Relaxed structures from a DFT study of interstitial H in amorphous In-Zn oxide (In:Zn = 5:1)

They can include metastable forms and reference structures, such as a clean host or a free molecule. Learned potentials proposed many of the starting structures, and made any amorphous part.

A periodic cell (HIn60O102Zn12, charge +1), relaxed in HSE06:
175
Lattice="13.3101 0 0 0 13.3101 0 0 0 13.3101" pbc="T T T"
O 2.042 4.775 0.107
O 4.405 7.272 0.089
O 10.983 9.246 0.107
O 12.046 12.659 0.131
In 2.575 8.702 0.251
In 12.714 10.463 0.434
O 2.748 12.633 0.419
O 6.65 0.306 0.497
In 5.665 2.19 0.566
In 9.815 2.427 0.554
O 0.445 1.937 0.684
O 3.6 2.126 0.732
In 7.846 5.063 0.815
Zn 10.915 7.19 0.82
O 7.941 8.782 0.808
In 5.747 8.736 0.858
In 0.049 3.923 1.032
O 9.64 11.95 0.957
In 3.679 5.601 1.245
O 7.664 3.05 1.359
O 1.169 9.984 1.427
In 2.081 0.983 1.475
O 3.962 9.589 1.663
In 9.403 10.088 1.72
O 11.267 3.462 1.827
O 9.408 6.078 1.802
In 8.02 13.031 1.881
In 3.004 11.358 2.009
O 6.59 6.083 2.092
O 2.549 7.297 2.131
In 11.335 12.816 2.083
O 9.836 1.035 2.167
O 11.85 10.816 2.371
O 12.001 6.735 2.465
In 7.983 7.547 2.746
O 7.721 11.139 2.659
O 5.39 1.897 2.776
O 0.859 4.676 2.773
O 1.346 12.435 2.763
O 6.063 8.654 2.982
O 4.121 4.887 3.123
In 10.726 5.007 3.134
In 0.769 6.74 3.066
O 9.677 8.67 3.115
O 2.056 1.927 3.412
In 7.468 2.697 3.4
In 0.353 10.501 3.417
O 4.471 11.879 3.492
O 12.245 0.532 3.622
In 3.887 8.445 3.569
O 7.533 0.656 3.755
In 10.89 2.093 3.826
In 3.897 2.981 3.755
In 5.936 5.625 4.006
O 9.284 3.465 4.131
O 2.285 9.806 4.143
In 6.345 10.554 4.055
In 5.38 0.299 4.17
O 13.18 8.542 4.161
In 11.207 7.976 4.266
In 0.792 3.408 4.411
In 0.816 0.127 4.502
O 12.071 3.77 4.543
O 6.277 3.741 4.703
O 7.559 6.841 4.712
O 10.594 6.059 4.927
O 1.806 6.639 4.949
O 4.685 6.961 5.025
O 9.724 11.704 5.067
O 4.762 9.652 5.226
O 13.138 11.602 5.255
O 6.391 12.29 5.445
O 10.178 1.078 5.546
O 4.552 1.759 5.498
In 3.386 11.202 5.52
O 2.559 13.069 5.529
O 2.587 3.741 5.552
In 8.342 13.242 5.637
In 1.371 8.457 5.727
Zn 6.208 8.06 5.829
O 0.544 1.805 5.864
O 7.278 9.739 5.911
In 11.371 12.581 5.945
O 10.168 8.459 6.024
In 3.391 5.641 6.097
Zn 9.25 2.951 6.184
Zn 11.611 4.929 6.229
In 8.925 6.566 6.297
In 2.617 1.648 6.427
In 9.261 10.266 6.504
O 7.718 1.752 6.684
In 5.945 2.902 6.669
O 1.956 10.163 6.773
H 0.72 4.594 7.048
O 8.193 4.642 7.126
Zn 13.29 10.553 7.119
O 10.889 3.378 7.234
O 5.07 4.719 7.156
O 13.107 8.286 7.164
O 13.299 5.163 7.311
In 6.3 11.066 7.259
Zn 12.369 1.974 7.385
O 7.166 7.31 7.448
O 11.35 10.758 7.484
O 4.375 11.77 7.487
O 8.263 11.988 7.486
O 11.986 0.12 7.721
O 10.538 6.339 7.741
O 2.747 6.775 7.686
In 11.108 8.425 8.004
O 2.961 1.175 8.343
In 0.766 6.922 8.429
In 6.527 5.544 8.484
O 9.209 9.363 8.503
O 5.738 1.723 8.614
Zn 7.707 1.361 8.65
In 9.712 4.59 8.661
In 2.558 10.532 8.716
O 0.271 2.569 8.816
In 4.516 13.269 8.983
O 0.439 10.958 9.068
In 7.375 8.45 9.219
O 4.279 9.511 9.245
Zn 12.876 4.235 9.268
O 6.758 10.432 9.26
In 11.987 12.041 9.288
In 3.697 7.557 9.442
O 1.761 8.519 9.42
O 8.674 2.861 9.638
In 8.634 11.392 9.567
O 5.767 7.137 9.849
O 8.57 0.196 9.901
In 1.761 1.743 9.88
O 8.33 5.641 9.866
O 11.994 8.427 9.958
O 11.129 3.976 10.075
O 0.353 5.762 10.061
O 3.103 12.037 10.058
Zn 5.02 2.681 10.227
O 5.794 4.446 10.152
In 10.15 1.814 10.643
O 10.587 10.975 10.585
O 5.628 12.655 10.647
O 11.501 0.234 10.755
O 3.224 2.759 10.845
In 0.459 9.258 10.764
In 4.842 10.675 10.908
O 3.199 6.265 10.98
In 7.582 3.921 11.136
O 8.514 8.595 11.051
O 1.137 0.485 11.351
In 10.572 8.86 11.355
Zn 8.554 6.714 11.508
In 7.209 0.2 11.742
In 5.108 5.915 11.714
O 6.392 2.229 11.773
O 8.27 11.584 11.772
In 1.261 6.019 11.893
O 0.156 10.923 11.895
In 2.038 11.972 11.891
In 11.086 4.791 11.952
O 3.015 10.117 12.024
O 10.389 6.792 12.235
In 10.214 12.36 12.215
O 9.217 0.961 12.431
In 12.784 1.006 12.38
O 11.405 2.564 12.354
O 7.111 5.799 12.361
O 0.943 7.996 12.444
O 5.876 9.742 12.392
Zn 7.749 9.846 12.373
Zn 3.184 3.359 12.632
O 9.172 4.069 12.619
O 12.77 5.288 12.945
O 4.875 4.369 13.245

A periodic cell (HIn60O102Zn12, charge +1), relaxed in r2SCAN:
175
Lattice="13.3101 0 0 0 13.3101 0 0 0 13.3101" pbc="T T T"
O 1.944 4.718 0.109
O 4.37 7.248 0.055
O 11.005 9.227 0.124
O 12.07 12.651 0.119
In 2.578 8.68 0.23
In 12.729 10.457 0.415
O 2.821 12.614 0.41
O 6.644 0.322 0.475
In 5.638 2.21 0.541
In 9.814 2.461 0.521
O 3.554 2.161 0.742
Zn 11.119 7.007 0.722
O 0.356 1.904 0.775
In 7.894 5.09 0.794
In 5.762 8.683 0.833
O 7.951 8.757 0.779
O 9.649 11.946 0.923
In 13.301 3.914 1.089
In 3.628 5.572 1.23
O 7.663 3.063 1.321
In 2.059 0.96 1.448
O 1.184 9.975 1.423
O 3.981 9.567 1.627
In 9.462 10.051 1.672
O 9.454 6.105 1.795
O 11.229 3.463 1.877
In 8.017 13.019 1.855
In 3.004 11.33 2.008
O 9.834 1.037 2.129
O 6.596 6.102 2.057
O 2.534 7.288 2.105
In 11.332 12.807 2.061
O 11.846 10.794 2.374
O 12.002 6.789 2.517
O 7.72 11.114 2.602
O 5.379 1.897 2.737
In 8.008 7.553 2.738
O 1.314 12.439 2.712
O 0.865 4.677 2.812
O 6.064 8.638 2.979
O 4.116 4.892 3.103
In 0.762 6.754 3.08
In 10.702 5.049 3.191
O 9.618 8.755 3.212
O 2.006 1.912 3.42
In 7.444 2.707 3.37
In 0.365 10.479 3.426
In 3.909 8.427 3.55
O 4.455 11.854 3.495
O 12.153 0.47 3.723
O 7.523 0.655 3.734
In 3.877 2.971 3.732
In 10.85 2.143 3.756
In 5.941 5.63 3.981
In 6.386 10.531 4.043
In 5.38 0.287 4.134
O 9.239 3.536 4.113
O 2.325 9.802 4.123
In 11.206 8.025 4.26
O 13.213 8.555 4.262
In 0.853 0.199 4.435
In 0.785 3.487 4.524
O 12.044 3.764 4.547
O 6.229 3.731 4.686
O 7.574 6.83 4.707
O 1.806 6.601 4.937
O 10.675 6.079 5.014
O 4.683 6.956 5.019
O 9.709 11.739 5.024
O 13.151 11.651 5.202
O 4.787 9.64 5.267
O 6.37 12.27 5.433
O 10.094 1.166 5.487
O 4.561 1.713 5.489
O 2.664 3.695 5.506
In 3.403 11.204 5.491
O 2.525 13.049 5.548
In 8.3 13.259 5.648
In 11.373 12.75 5.684
Zn 6.202 8.058 5.828
In 1.484 8.407 5.803
O 0.526 1.812 5.897
O 7.318 9.723 5.888
In 3.382 5.603 6.082
O 10.194 8.48 6.052
Zn 9.216 2.993 6.162
Zn 11.706 4.859 6.27
In 8.939 6.601 6.309
In 2.627 1.641 6.425
In 9.3 10.306 6.49
H 12.662 7.147 6.603
O 7.699 1.76 6.684
In 5.926 2.902 6.66
O 1.88 10.176 6.748
Zn 0.004 10.891 7.029
O 8.166 4.646 7.093
O 13.039 7.902 7.088
O 10.855 3.343 7.243
O 5.032 4.711 7.167
In 6.267 11.021 7.233
Zn 12.339 1.916 7.377
O 13.275 5.066 7.38
O 7.13 7.324 7.446
O 11.421 10.606 7.535
O 4.332 11.767 7.479
O 8.23 11.99 7.471
O 11.964 0.022 7.585
O 2.734 6.841 7.603
O 10.442 6.428 7.846
In 11.057 8.486 8.1
O 2.942 1.188 8.352
In 6.494 5.551 8.473
In 0.806 6.617 8.518
O 9.139 9.428 8.515
Zn 7.701 1.367 8.641
O 5.731 1.743 8.611
In 9.67 4.607 8.647
In 2.542 10.594 8.68
O 0.016 2.312 9.022
O 0.473 11.055 9.008
In 4.525 13.291 8.974
Zn 12.805 4.126 9.069
In 7.346 8.443 9.237
O 4.218 9.518 9.191
O 1.641 8.427 9.314
O 6.682 10.433 9.274
In 11.94 12.024 9.254
In 3.641 7.577 9.421
O 8.62 2.873 9.619
In 8.59 11.393 9.562
O 8.593 0.206 9.873
In 1.725 1.725 9.895
O 8.275 5.67 9.856
O 5.706 7.15 9.854
O 11.082 3.914 10.035
O 12.01 8.427 9.99
O 5.75 4.454 10.144
O 3.125 12.06 10.068
Zn 4.992 2.688 10.212
O 0.202 5.562 10.21
In 10.191 1.863 10.582
O 10.575 10.968 10.581
O 5.654 12.67 10.625
O 11.514 0.238 10.735
O 3.193 2.8 10.809
In 0.499 9.252 10.753
In 4.862 10.672 10.857
O 3.108 6.266 10.952
In 7.56 3.941 11.133
O 8.493 8.611 11.059
In 10.567 8.865 11.381
O 1.224 0.522 11.475
Zn 8.531 6.726 11.511
In 7.223 0.236 11.723
In 5.059 5.92 11.682
O 6.358 2.244 11.755
O 8.252 11.598 11.766
In 11.158 4.817 11.866
In 1.188 6.013 11.947
O 2.964 10.045 11.929
O 0.146 10.936 11.854
In 2.053 11.956 11.898
O 10.383 6.794 12.171
In 10.22 12.377 12.188
O 9.242 1.001 12.386
In 12.789 1.023 12.369
O 11.459 2.627 12.365
O 7.078 5.814 12.357
O 5.863 9.708 12.357
Zn 7.74 9.87 12.385
O 0.883 8 12.473
Zn 3.129 3.342 12.602
O 9.196 4.109 12.582
O 4.809 4.362 13.204
O 12.601 5.462 13.185

A periodic cell (HIn60O102Zn12, charge +1), relaxed in HSE06:
175
Lattice="13.3101 0 0 0 13.3101 0 0 0 13.3101" pbc="T T T"
O 1.987 4.726 0.138
O 4.394 7.262 0.097
O 10.988 9.237 0.12
O 12.048 12.655 0.094
In 2.574 8.684 0.251
In 12.709 10.466 0.41
O 2.764 12.609 0.394
O 6.653 0.321 0.476
In 5.654 2.2 0.544
In 9.81 2.448 0.519
O 0.385 1.92 0.721
O 3.586 2.115 0.703
In 7.89 5.079 0.806
Zn 11.035 7.072 0.764
In 5.743 8.729 0.849
O 7.925 8.777 0.786
O 9.639 11.945 0.927
In 0.012 3.911 1.094
In 3.654 5.588 1.24
O 7.661 3.061 1.331
In 2.067 0.974 1.426
O 1.164 9.986 1.41
O 3.957 9.581 1.652
In 9.41 10.068 1.673
O 9.444 6.096 1.802
O 11.234 3.46 1.866
In 8.015 13.024 1.855
In 3.006 11.354 1.995
In 11.328 12.819 2.038
O 9.838 1.035 2.119
O 6.622 6.073 2.096
O 2.536 7.292 2.134
O 11.857 10.83 2.356
O 12.007 6.766 2.511
O 7.71 11.132 2.62
O 5.373 1.904 2.746
In 7.99 7.551 2.744
O 1.329 12.451 2.712
O 0.849 4.681 2.825
O 6.058 8.647 2.976
O 4.132 4.883 3.101
In 0.767 6.748 3.092
O 9.638 8.721 3.149
In 10.709 5.039 3.181
O 2.015 1.925 3.394
In 7.45 2.709 3.371
In 0.36 10.507 3.396
O 4.452 11.876 3.483
In 3.895 8.438 3.565
O 12.156 0.475 3.699
O 7.525 0.664 3.724
In 10.851 2.14 3.748
In 3.879 2.976 3.735
In 5.946 5.622 4.004
In 6.367 10.542 4.045
In 5.383 0.295 4.126
O 9.251 3.524 4.098
O 2.296 9.819 4.129
O 13.173 8.577 4.215
In 11.185 8.008 4.257
In 0.859 0.201 4.422
In 0.797 3.47 4.514
O 12.059 3.744 4.531
O 6.255 3.729 4.689
O 7.576 6.84 4.715
O 10.669 6.069 5.001
O 1.814 6.667 4.968
O 4.685 6.952 5.018
O 9.708 11.741 5.052
O 4.767 9.651 5.228
O 13.147 11.668 5.185
O 6.377 12.285 5.416
O 10.092 1.159 5.467
O 4.554 1.719 5.478
O 2.666 3.713 5.501
In 3.397 11.208 5.504
O 2.526 13.049 5.535
In 8.301 13.264 5.64
In 1.394 8.487 5.736
In 11.37 12.759 5.664
Zn 6.215 8.059 5.824
O 0.553 1.805 5.877
O 7.299 9.744 5.892
O 10.181 8.486 6.035
In 3.391 5.617 6.096
Zn 9.218 2.997 6.166
Zn 11.709 4.831 6.245
In 8.942 6.602 6.316
In 2.633 1.63 6.421
In 9.295 10.306 6.5
O 7.696 1.762 6.682
In 5.922 2.888 6.652
H 12.694 7.094 6.658
O 1.884 10.181 6.758
Zn 0.009 10.97 7.035
O 8.2 4.659 7.103
O 13.047 7.89 7.087
O 10.861 3.341 7.249
O 5.074 4.704 7.152
In 6.288 11.055 7.231
Zn 12.357 1.901 7.397
O 13.256 5.105 7.366
O 7.134 7.32 7.454
O 11.422 10.594 7.539
O 4.359 11.763 7.47
O 8.233 12 7.467
O 11.979 -0.001 7.564
O 2.814 6.729 7.712
O 10.415 6.461 7.86
In 11.061 8.495 8.094
O 2.932 1.172 8.346
In 6.507 5.55 8.481
In 0.87 6.611 8.485
O 9.139 9.437 8.51
Zn 7.686 1.374 8.648
O 5.709 1.722 8.604
In 9.691 4.617 8.651
In 2.505 10.536 8.71
O 0.053 2.357 9.002
O 0.466 11.098 8.99
In 4.5 13.266 8.972
Zn 12.813 4.164 9.077
In 7.344 8.459 9.22
O 4.205 9.511 9.234
O 1.652 8.437 9.325
O 6.686 10.435 9.257
In 11.924 12.01 9.253
In 3.669 7.567 9.469
O 8.643 2.864 9.628
In 8.576 11.398 9.562
O 8.546 0.193 9.885
In 1.728 1.725 9.888
O 8.283 5.633 9.865
O 5.738 7.15 9.865
O 11.984 8.446 10.004
O 11.092 3.953 10.052
O 3.106 12.026 10.061
Zn 4.991 2.693 10.206
O 5.765 4.456 10.151
O 0.303 5.581 10.175
In 10.177 1.861 10.604
O 10.553 10.979 10.581
O 5.617 12.666 10.635
O 11.487 0.238 10.711
O 3.189 2.78 10.814
In 0.488 9.171 10.792
In 4.828 10.681 10.878
O 3.156 6.283 11.009
O 8.492 8.597 11.048
In 7.567 3.926 11.131
O 1.177 0.49 11.42
In 10.549 8.873 11.384
Zn 8.541 6.71 11.496
In 7.2 0.221 11.719
In 5.091 5.916 11.709
O 6.368 2.24 11.76
O 8.241 11.593 11.766
In 11.133 4.805 11.899
In 1.221 5.972 11.949
O 0.143 10.877 11.85
In 2.019 11.94 11.879
O 2.959 10.055 11.968
O 10.385 6.79 12.197
In 10.193 12.383 12.179
In 12.777 1.016 12.348
O 9.225 0.99 12.389
O 11.428 2.59 12.351
O 7.098 5.796 12.367
O 5.838 9.749 12.382
Zn 7.713 9.855 12.357
O 0.924 7.951 12.484
Zn 3.158 3.349 12.609
O 9.191 4.093 12.595
O 12.661 5.378 13.115
O 4.827 4.37 13.224

A periodic cell (HIn60O102Zn12, charge +1), relaxed in r2SCAN:
175
Lattice="13.3101 0 0 0 13.3101 0 0 0 13.3101" pbc="T T T"
O 4.448 7.254 0.045
O 2.108 4.786 0.144
O 10.962 9.283 0.106
O 12.095 12.663 0.145
In 2.593 8.674 0.222
In 12.738 10.445 0.421
O 2.769 12.626 0.402
O 6.603 0.285 0.533
In 9.806 2.41 0.534
O 0.375 1.941 0.646
In 5.656 2.204 0.592
In 7.811 5.044 0.822
In 5.771 8.735 0.837
O 7.968 8.765 0.79
Zn 10.835 7.252 0.9
O 3.534 2.215 0.98
O 9.655 11.961 0.983
In 0.131 3.948 1.087
O 7.694 3.013 1.347
In 3.771 5.611 1.251
O 1.195 9.979 1.41
In 1.976 0.928 1.464
O 3.988 9.589 1.623
O 11.276 3.533 1.675
In 9.428 10.087 1.733
O 9.371 6.052 1.822
In 8.03 13.036 1.893
In 2.999 11.341 2.018
O 6.526 6.091 2.065
O 2.585 7.302 2.074
In 11.363 12.805 2.099
O 9.881 1.05 2.18
O 12.005 6.726 2.435
O 11.846 10.788 2.371
In 7.977 7.541 2.734
O 7.74 11.127 2.658
O 1.306 12.457 2.743
O 5.444 1.937 2.79
O 0.887 4.683 2.852
In 0.789 6.766 3.009
O 9.743 8.599 3.045
O 6.081 8.667 2.971
O 4.136 4.861 3.132
In 10.734 4.988 3.129
O 1.874 1.913 3.423
In 7.488 2.704 3.406
In 0.358 10.51 3.423
In 3.905 8.431 3.548
O 4.482 11.892 3.487
In 3.748 2.916 3.56
O 12.17 0.432 3.772
O 7.564 0.654 3.766
In 10.872 2.069 3.871
In 5.949 5.595 4.016
O 9.305 3.486 4.119
O 13.239 8.535 4.127
O 2.332 9.865 4.076
In 6.355 10.555 4.059
In 5.399 0.316 4.175
In 11.261 7.969 4.272
In 0.83 0.179 4.519
O 12.019 3.745 4.516
In 0.746 3.528 4.609
O 7.565 6.854 4.692
O 6.42 3.776 4.77
O 1.892 6.673 4.844
O 10.634 6.053 4.939
O 4.713 6.963 5
O 9.732 11.741 5.037
O 4.771 9.647 5.238
O 13.173 11.587 5.27
O 4.566 1.779 5.454
O 2.663 3.709 5.471
In 3.415 11.237 5.5
O 6.394 12.29 5.459
O 2.584 13.11 5.522
O 10.152 1.134 5.621
In 1.47 8.459 5.708
In 8.34 13.26 5.673
Zn 6.188 8.066 5.83
O 7.286 9.736 5.914
In 11.401 12.628 5.887
O 0.528 1.831 5.981
In 3.383 5.62 6.037
O 10.168 8.491 5.978
Zn 9.255 2.998 6.207
Zn 11.701 5.024 6.293
In 8.931 6.592 6.26
In 2.658 1.691 6.423
In 9.269 10.294 6.481
O 7.718 1.77 6.711
In 5.93 2.914 6.651
O 1.984 10.195 6.726
O 8.197 4.642 7.112
O 13.113 8.348 7.071
Zn 13.292 10.514 7.06
O 5.031 4.72 7.161
O 0.082 5.143 7.198
O 10.913 3.422 7.293
In 6.28 11.052 7.275
O 7.154 7.306 7.423
Zn 12.338 1.972 7.451
O 2.811 6.927 7.521
O 11.343 10.732 7.481
O 4.365 11.809 7.482
O 8.26 11.993 7.503
O 11.952 0.107 7.725
O 10.502 6.41 7.724
In 11.125 8.463 7.972
In 0.795 6.865 8.238
O 2.939 1.271 8.376
In 6.514 5.535 8.459
O 9.191 9.371 8.485
Zn 7.693 1.367 8.636
O 5.74 1.737 8.633
In 9.719 4.642 8.636
In 2.556 10.514 8.686
Zn 13.13 4.266 8.954
O 0.435 10.89 9.032
In 4.483 13.299 8.996
O 13.253 2.423 9.178
In 7.377 8.429 9.21
O 4.303 9.5 9.173
O 1.759 8.482 9.338
O 6.744 10.427 9.291
In 11.998 11.977 9.259
In 3.694 7.542 9.382
O 8.839 2.898 9.645
In 8.649 11.347 9.564
O 5.769 7.121 9.835
O 8.517 0.192 9.895
In 1.718 1.769 9.928
O 8.314 5.641 9.863
O 0.591 5.713 9.937
H 11.615 5.852 9.914
O 11.994 8.282 9.944
O 11.35 4.919 10.017
O 3.088 12.031 10.034
O 5.803 4.406 10.137
Zn 5.013 2.655 10.265
In 10.058 1.571 10.621
O 10.593 10.89 10.576
In 0.473 9.18 10.723
O 5.608 12.658 10.658
O 11.493 0.095 10.779
O 3.247 6.237 10.941
In 4.864 10.649 10.858
O 3.239 2.683 10.95
O 8.526 8.566 11.038
In 7.603 3.908 11.12
O 1.147 0.45 11.381
In 10.596 8.812 11.358
Zn 8.577 6.695 11.517
In 5.137 5.907 11.685
In 7.18 0.148 11.788
O 6.421 2.202 11.773
In 1.32 5.968 11.84
O 0.134 10.87 11.847
O 8.284 11.557 11.77
In 2.031 11.927 11.879
O 3.017 10.067 11.962
O 11.336 2.584 12.086
In 11.092 4.767 12.106
In 12.754 1.031 12.309
O 10.382 6.793 12.32
In 10.258 12.241 12.258
O 7.122 5.795 12.351
O 0.951 7.948 12.424
O 5.902 9.728 12.356
Zn 7.78 9.81 12.365
O 9.22 0.87 12.488
O 9.158 4.063 12.62
Zn 3.186 3.32 12.719
O 12.88 5.222 12.893
O 4.936 4.3 13.253

A periodic cell (HIn60O102Zn12, charge +1), relaxed in HSE06:
175
Lattice="13.3101 0 0 0 13.3101 0 0 0 13.3101" pbc="T T T"
O 2.107 4.783 0.134
O 4.45 7.263 0.074
O 10.957 9.293 0.098
O 12.073 12.667 0.129
In 2.581 8.686 0.244
In 12.727 10.449 0.426
O 2.725 12.619 0.404
O 6.628 0.296 0.529
In 9.809 2.412 0.532
O 0.397 1.945 0.639
In 5.662 2.199 0.579
O 3.575 2.141 0.835
In 7.827 5.047 0.821
O 7.944 8.78 0.798
Zn 10.82 7.255 0.913
In 5.752 8.751 0.854
O 9.652 11.956 0.99
In 0.13 3.946 1.071
In 3.75 5.609 1.24
O 7.683 3.027 1.351
O 1.179 9.982 1.415
In 2.014 0.956 1.452
O 11.272 3.549 1.652
O 3.967 9.591 1.654
In 9.386 10.093 1.728
O 9.377 6.043 1.833
In 8.035 13.041 1.892
In 3.002 11.356 2.01
O 6.562 6.08 2.08
O 2.573 7.299 2.097
In 11.366 12.816 2.082
O 9.887 1.053 2.17
O 11.866 10.817 2.363
O 12.011 6.716 2.451
In 7.976 7.538 2.735
O 7.731 11.144 2.671
O 5.416 1.923 2.786
O 0.868 4.684 2.839
O 1.332 12.456 2.755
In 0.789 6.758 3.037
O 9.747 8.592 3.006
O 6.079 8.667 2.973
O 4.148 4.857 3.104
In 10.748 4.974 3.128
O 1.949 1.926 3.405
In 7.483 2.705 3.397
In 0.358 10.521 3.413
O 4.483 11.895 3.482
In 3.89 8.436 3.561
O 12.2 0.46 3.718
In 3.809 2.943 3.656
O 7.562 0.664 3.756
In 10.875 2.053 3.877
In 5.944 5.605 4.007
O 9.308 3.46 4.112
O 13.205 8.547 4.12
O 2.306 9.854 4.105
In 6.34 10.559 4.055
In 5.4 0.31 4.163
In 11.239 7.956 4.257
In 0.834 0.167 4.508
O 12.039 3.722 4.498
In 0.769 3.486 4.556
O 6.376 3.765 4.734
O 7.568 6.852 4.693
O 10.635 6.043 4.932
O 1.883 6.705 4.883
O 4.706 6.954 4.998
O 9.73 11.731 5.066
O 4.759 9.652 5.214
O 13.165 11.601 5.266
O 6.404 12.3 5.442
O 4.571 1.766 5.467
O 2.664 3.72 5.481
In 3.406 11.226 5.514
O 2.582 13.096 5.515
O 10.164 1.103 5.61
In 1.411 8.499 5.684
In 8.344 13.257 5.66
Zn 6.199 8.063 5.82
O 0.555 1.82 5.945
O 7.273 9.749 5.911
In 11.395 12.599 5.916
O 10.167 8.489 5.967
In 3.383 5.631 6.064
Zn 9.264 2.992 6.202
Zn 11.714 5.014 6.287
In 8.933 6.584 6.261
In 2.658 1.667 6.422
In 9.258 10.282 6.487
In 5.942 2.91 6.644
O 7.722 1.771 6.703
O 1.991 10.189 6.751
O 8.207 4.647 7.111
O 13.118 8.359 7.098
Zn 13.295 10.533 7.087
O 5.063 4.711 7.153
O 0.071 5.179 7.221
O 10.913 3.421 7.285
In 6.303 11.078 7.266
O 7.161 7.303 7.425
Zn 12.356 1.963 7.454
O 11.341 10.736 7.484
O 4.391 11.799 7.48
O 8.264 12 7.5
O 2.844 6.865 7.599
O 11.962 0.097 7.729
O 10.483 6.421 7.726
In 11.12 8.46 7.968
In 0.823 6.873 8.238
O 2.934 1.226 8.361
In 6.52 5.541 8.464
O 9.194 9.37 8.476
Zn 7.689 1.374 8.639
O 5.73 1.717 8.623
In 9.725 4.639 8.629
In 2.542 10.495 8.714
Zn 13.15 4.292 8.969
O 0.426 10.905 9.049
In 4.48 13.274 8.994
O 0 2.448 9.133
In 7.377 8.439 9.195
O 4.282 9.506 9.241
O 6.755 10.424 9.265
In 11.986 11.977 9.269
In 3.702 7.546 9.423
O 1.757 8.489 9.358
In 8.637 11.354 9.565
O 8.855 2.892 9.651
O 5.783 7.125 9.832
O 8.502 0.19 9.904
In 1.729 1.744 9.913
O 8.321 5.617 9.86
H 11.62 5.837 9.92
O 11.344 4.912 10.021
O 0.581 5.756 9.952
O 11.967 8.32 9.954
O 3.073 12.023 10.04
O 5.822 4.415 10.139
Zn 5.016 2.669 10.243
In 10.042 1.562 10.64
O 10.57 10.907 10.576
In 0.454 9.159 10.733
O 5.593 12.648 10.664
O 11.481 0.099 10.776
O 3.226 2.713 10.89
In 4.828 10.662 10.903
O 3.267 6.249 10.972
O 8.52 8.561 11.029
In 7.611 3.902 11.116
O 1.125 0.45 11.365
In 10.577 8.822 11.367
Zn 8.584 6.685 11.5
In 5.153 5.904 11.701
In 7.168 0.143 11.785
O 6.431 2.202 11.765
In 1.329 5.971 11.843
O 8.276 11.561 11.771
O 0.138 10.842 11.861
In 2.006 11.929 11.88
O 3.016 10.097 12.015
O 11.334 2.573 12.089
In 11.091 4.763 12.106
In 12.751 1.03 12.315
O 10.382 6.789 12.322
Zn 7.752 9.804 12.346
In 10.24 12.248 12.258
O 7.135 5.781 12.353
O 0.977 7.942 12.422
O 5.88 9.764 12.394
O 9.219 0.87 12.495
O 9.165 4.054 12.619
Zn 3.199 3.334 12.672
O 12.887 5.193 12.868
O 4.927 4.322 13.245
